Relaxed surfaces of CsTa14Si14N35 (P-6)

Miller indices refer to the conventional cell with roughly a = 7.8 Å, c = 15.4 Å. A slab's termination, or an adsorbate's site, needn't be the most stable one. Unless it was free, the lattice is the bulk crystal's, which may come from another functional.

A (0001) slab with OH added as an adsorbate (Cs2HN70OSi28Ta28, net moment 0.8 μB), relaxed in RPBE with the first 71 atoms held:
130
Lattice="7.8714 0 0 0 13.6337 0 0 0 32.678" pbc="T T F"
Cs 0.004 0 7.329
N 1.679 0.322 10.095
N 6.756 1.289 10.093
N 3.937 2.269 10.098
N 1.123 3.238 10.102
N 6.185 4.216 10.098
N 3.371 5.192 10.101
N 0.56 6.166 10.101
N 5.621 7.142 10.101
N 2.809 8.117 10.103
N 7.871 9.093 10.101
N 5.061 10.067 10.101
N 2.247 11.044 10.105
N 7.315 12.022 10.095
N 4.504 12.987 10.102
Si 3.381 0.653 10.64
Si 5.62 2.605 10.632
Si 2.813 3.575 10.629
Si 7.869 4.548 10.627
Si 5.058 5.52 10.62
Si 2.247 6.492 10.621
Si 7.307 7.464 10.621
Si 4.496 8.437 10.623
Si 1.686 9.409 10.63
Si 6.745 10.379 10.634
Si 3.938 11.358 10.637
Si 0.567 1.634 10.669
Si 1.133 12.327 10.671
Si 6.178 13.308 10.67
N 3.369 0.646 12.377
N 0.561 1.617 12.392
N 5.626 2.588 12.371
N 2.81 3.565 12.371
N 0 4.539 12.37
N 5.061 5.515 12.366
N 2.248 6.492 12.367
N 7.309 7.468 12.367
N 4.498 8.444 12.368
N 1.686 9.419 12.373
N 6.749 10.397 12.373
N 3.936 11.367 12.377
N 1.122 12.34 12.393
N 6.188 13.31 12.392
Ta 7.307 2.922 13.647
Ta 4.498 3.893 13.637
Ta 1.686 4.868 13.636
Ta 6.747 5.843 13.633
Ta 3.936 6.817 13.63
Ta 1.124 7.791 13.635
Ta 6.185 8.766 13.636
Ta 3.373 9.74 13.64
Ta -0.001 0 13.664
Ta 5.058 0.974 13.651
Ta 2.251 1.947 13.651
Ta 0.562 10.711 13.65
Ta 5.621 11.685 13.652
Ta 2.813 12.661 13.654
N 3.373 0.649 15.097
N 0.562 1.624 15.098
N 5.622 2.596 15.09
N 2.811 3.571 15.087
N 0 4.544 15.084
N 5.06 5.517 15.078
N 2.248 6.492 15.078
N 7.308 7.466 15.081
N 4.498 8.44 15.08
N 1.686 9.413 15.088
N 6.747 10.388 15.091
N 3.935 11.361 15.094
N 1.124 12.334 15.1
N 6.183 13.309 15.1
Ta 5.062 0.974 16.544
Ta 2.249 1.95 16.543
Ta 7.309 2.924 16.539
Ta 4.5 3.895 16.53
Ta 1.689 4.864 16.531
Ta 6.742 5.842 16.53
Ta 3.934 6.818 16.516
Ta 1.125 7.81 16.544
Ta 6.193 8.76 16.531
Ta 2.811 12.658 16.546
Ta 0.001 0.006 16.551
Ta 3.352 9.732 16.552
Ta 0.568 10.692 16.561
Ta 5.616 11.691 16.55
N 1.694 9.414 17.684
N 3.373 0.65 17.811
N 0.562 1.628 17.81
N 5.622 2.601 17.807
N 2.814 3.578 17.805
N 0.003 4.556 17.804
N 5.057 5.523 17.788
N 2.256 6.49 17.79
N 7.304 7.466 17.809
N 4.502 8.432 17.791
N 6.735 10.382 17.815
N 3.933 11.362 17.816
N 1.126 12.337 17.815
N 6.189 13.303 17.815
Si 2.81 3.565 19.546
Si 0.002 4.544 19.545
Si 5.068 5.514 19.517
Si 2.242 6.497 19.516
Si 4.495 8.452 19.519
Si 3.372 0.648 19.557
Si 0.561 1.62 19.556
Si 5.622 2.593 19.551
Si 7.324 7.478 19.55
Si 6.758 10.387 19.559
Si 3.927 11.357 19.563
Si 1.124 12.327 19.56
Si 6.182 13.307 19.562
N 1.684 0.322 20.074
N 6.746 1.298 20.076
N 3.935 2.275 20.077
N 1.125 3.251 20.076
N 6.184 4.227 20.073
N 3.377 5.205 20.078
N 0.571 6.176 20.079
N 5.617 7.143 20.076
N 2.84 8.08 20.131
N 7.852 9.086 20.141
N 5.055 10.054 20.077
N 2.252 11.058 20.14
N 7.311 12.003 20.087
N 4.496 12.98 20.076
Si 1.699 9.409 20.531
O 1.816 9.296 22.238
H 1.41 10.063 22.671
Cs 3.831 6.96 22.936

A (0001) slab with OH added as an adsorbate (Cs2HN70OSi28Ta28, net moment 0.9 μB), relaxed in RPBE with the first 71 atoms held:
130
Lattice="7.8714 0 0 0 13.6337 0 0 0 32.678" pbc="T T F"
Cs 0.004 0 7.329
N 1.679 0.322 10.095
N 6.756 1.289 10.093
N 3.937 2.269 10.098
N 1.123 3.238 10.102
N 6.185 4.216 10.098
N 3.371 5.192 10.101
N 0.56 6.166 10.101
N 5.621 7.142 10.101
N 2.809 8.117 10.103
N 7.871 9.093 10.101
N 5.061 10.067 10.101
N 2.247 11.044 10.105
N 7.315 12.022 10.095
N 4.504 12.987 10.102
Si 3.381 0.653 10.64
Si 5.62 2.605 10.632
Si 2.813 3.575 10.629
Si 7.869 4.548 10.627
Si 5.058 5.52 10.62
Si 2.247 6.492 10.621
Si 7.307 7.464 10.621
Si 4.496 8.437 10.623
Si 1.686 9.409 10.63
Si 6.745 10.379 10.634
Si 3.938 11.358 10.637
Si 0.567 1.634 10.669
Si 1.133 12.327 10.671
Si 6.178 13.308 10.67
N 3.369 0.646 12.377
N 0.561 1.617 12.392
N 5.626 2.588 12.371
N 2.81 3.565 12.371
N 0 4.539 12.37
N 5.061 5.515 12.366
N 2.248 6.492 12.367
N 7.309 7.468 12.367
N 4.498 8.444 12.368
N 1.686 9.419 12.373
N 6.749 10.397 12.373
N 3.936 11.367 12.377
N 1.122 12.34 12.393
N 6.188 13.31 12.392
Ta 7.307 2.922 13.647
Ta 4.498 3.893 13.637
Ta 1.686 4.868 13.636
Ta 6.747 5.843 13.633
Ta 3.936 6.817 13.63
Ta 1.124 7.791 13.635
Ta 6.185 8.766 13.636
Ta 3.373 9.74 13.64
Ta -0.001 0 13.664
Ta 5.058 0.974 13.651
Ta 2.251 1.947 13.651
Ta 0.562 10.711 13.65
Ta 5.621 11.685 13.652
Ta 2.813 12.661 13.654
N 3.373 0.649 15.097
N 0.562 1.624 15.098
N 5.622 2.596 15.09
N 2.811 3.571 15.087
N 0 4.544 15.084
N 5.06 5.517 15.078
N 2.248 6.492 15.078
N 7.308 7.466 15.081
N 4.498 8.44 15.08
N 1.686 9.413 15.088
N 6.747 10.388 15.091
N 3.935 11.361 15.094
N 1.124 12.334 15.1
N 6.183 13.309 15.1
Ta 0 0.001 16.548
Ta 5.06 0.975 16.544
Ta 2.251 1.949 16.543
Ta 7.312 2.919 16.543
Ta 4.49 3.891 16.529
Ta 1.684 4.871 16.53
Ta 6.752 5.863 16.541
Ta 3.94 6.813 16.52
Ta 1.103 7.785 16.548
Ta 6.191 8.746 16.548
Ta 3.368 9.744 16.539
Ta 0.562 10.709 16.542
Ta 5.624 11.69 16.546
Ta 2.814 12.658 16.546
N 7.313 7.469 17.679
N 3.373 0.651 17.812
N 0.563 1.625 17.81
N 5.623 2.609 17.808
N 2.811 3.579 17.803
N 0.003 4.548 17.808
N 5.055 5.519 17.785
N 2.254 6.49 17.798
N 4.486 8.432 17.801
N 1.69 9.412 17.811
N 6.75 10.387 17.812
N 3.941 11.352 17.812
N 1.126 12.332 17.812
N 6.183 13.31 17.811
Si 2.808 3.565 19.544
Si 5.071 5.516 19.508
Si 2.228 6.499 19.53
Si 4.508 8.442 19.531
Si 3.371 0.647 19.558
Si 0.56 1.624 19.555
Si 5.62 2.594 19.551
Si 7.869 4.554 19.551
Si 1.683 9.414 19.553
Si 6.75 10.385 19.555
Si 3.935 11.362 19.557
Si 1.124 12.337 19.558
Si 6.183 13.309 19.557
N 1.684 0.326 20.077
N 6.744 1.302 20.075
N 3.934 2.277 20.078
N 1.123 3.253 20.072
N 6.18 4.233 20.078
N 3.377 5.205 20.074
N 0.575 6.154 20.139
N 5.585 7.123 20.134
N 2.813 8.107 20.09
N 0.014 9.118 20.141
N 5.064 10.049 20.082
N 2.251 11.033 20.076
N 7.307 12.009 20.074
N 4.497 12.981 20.077
Si 7.308 7.475 20.526
O 7.23 7.514 22.246
H 7.6 8.36 22.543
Cs 4.223 6.54 22.958

A (0001) slab with H2O added as an adsorbate (Cs2H2N70OSi28Ta28, net moment 1.9 μB), relaxed in RPBE with the first 71 atoms held:
131
Lattice="7.8714 0 0 0 13.6337 0 0 0 32.678" pbc="T T F"
Cs 0.004 0 7.329
N 1.679 0.322 10.095
N 6.756 1.289 10.093
N 3.937 2.269 10.098
N 1.123 3.238 10.102
N 6.185 4.216 10.098
N 3.371 5.192 10.101
N 0.56 6.166 10.101
N 5.621 7.142 10.101
N 2.809 8.117 10.103
N 7.871 9.093 10.101
N 5.061 10.067 10.101
N 2.247 11.044 10.105
N 7.315 12.022 10.095
N 4.504 12.987 10.102
Si 3.381 0.653 10.64
Si 5.62 2.605 10.632
Si 2.813 3.575 10.629
Si 7.869 4.548 10.627
Si 5.058 5.52 10.62
Si 2.247 6.492 10.621
Si 7.307 7.464 10.621
Si 4.496 8.437 10.623
Si 1.686 9.409 10.63
Si 6.745 10.379 10.634
Si 3.938 11.358 10.637
Si 0.567 1.634 10.669
Si 1.133 12.327 10.671
Si 6.178 13.308 10.67
N 3.369 0.646 12.377
N 0.561 1.617 12.392
N 5.626 2.588 12.371
N 2.81 3.565 12.371
N 0 4.539 12.37
N 5.061 5.515 12.366
N 2.248 6.492 12.367
N 7.309 7.468 12.367
N 4.498 8.444 12.368
N 1.686 9.419 12.373
N 6.749 10.397 12.373
N 3.936 11.367 12.377
N 1.122 12.34 12.393
N 6.188 13.31 12.392
Ta 7.307 2.922 13.647
Ta 4.498 3.893 13.637
Ta 1.686 4.868 13.636
Ta 6.747 5.843 13.633
Ta 3.936 6.817 13.63
Ta 1.124 7.791 13.635
Ta 6.185 8.766 13.636
Ta 3.373 9.74 13.64
Ta -0.001 0 13.664
Ta 5.058 0.974 13.651
Ta 2.251 1.947 13.651
Ta 0.562 10.711 13.65
Ta 5.621 11.685 13.652
Ta 2.813 12.661 13.654
N 3.373 0.649 15.097
N 0.562 1.624 15.098
N 5.622 2.596 15.09
N 2.811 3.571 15.087
N 0 4.544 15.084
N 5.06 5.517 15.078
N 2.248 6.492 15.078
N 7.308 7.466 15.081
N 4.498 8.44 15.08
N 1.686 9.413 15.088
N 6.747 10.388 15.091
N 3.935 11.361 15.094
N 1.124 12.334 15.1
N 6.183 13.309 15.1
Ta -0.001 0 16.549
Ta 5.058 0.974 16.544
Ta 2.248 1.949 16.544
Ta 7.308 2.922 16.54
Ta 4.497 3.895 16.53
Ta 1.685 4.868 16.528
Ta 6.747 5.843 16.527
Ta 3.935 6.817 16.518
Ta 1.122 7.791 16.529
Ta 6.186 8.763 16.529
Ta 3.371 9.738 16.531
Ta 0.562 10.71 16.543
Ta 5.622 11.685 16.542
Ta 2.81 12.659 16.546
N 3.373 0.65 17.812
N 0.562 1.626 17.811
N 5.621 2.601 17.806
N 2.812 3.579 17.806
N -0.001 4.549 17.802
N 5.058 5.522 17.789
N 2.251 6.493 17.788
N 7.305 7.463 17.802
N 4.498 8.438 17.791
N 1.69 9.406 17.807
N 6.742 10.382 17.808
N 3.937 11.354 17.808
N 1.124 12.332 17.814
N 6.182 13.308 17.812
Si 2.808 3.563 19.547
Si 0 4.541 19.543
Si 5.065 5.51 19.516
Si 2.242 6.489 19.513
Si 7.314 7.468 19.54
Si 4.498 8.439 19.513
Si 1.684 9.419 19.546
Si 6.756 10.391 19.546
Si 3.927 11.37 19.545
Si 3.369 0.649 19.558
Si 0.559 1.621 19.557
Si 5.62 2.593 19.55
Si 1.122 12.338 19.559
Si 6.182 13.31 19.556
N 1.684 0.325 20.079
N 6.743 1.299 20.076
N 3.933 2.275 20.078
N 1.123 3.25 20.077
N 6.181 4.225 20.073
N 3.376 5.203 20.083
N 0.566 6.169 20.075
N 5.614 7.139 20.083
N 2.817 8.105 20.082
N 0 9.086 20.078
N 5.057 10.056 20.094
N 2.248 11.033 20.079
N 7.306 12.008 20.079
N 4.495 12.982 20.08
H 4.952 9.939 22.128
Cs 3.854 6.821 22.98
O 4.805 9.734 23.085
H 4.594 10.598 23.471
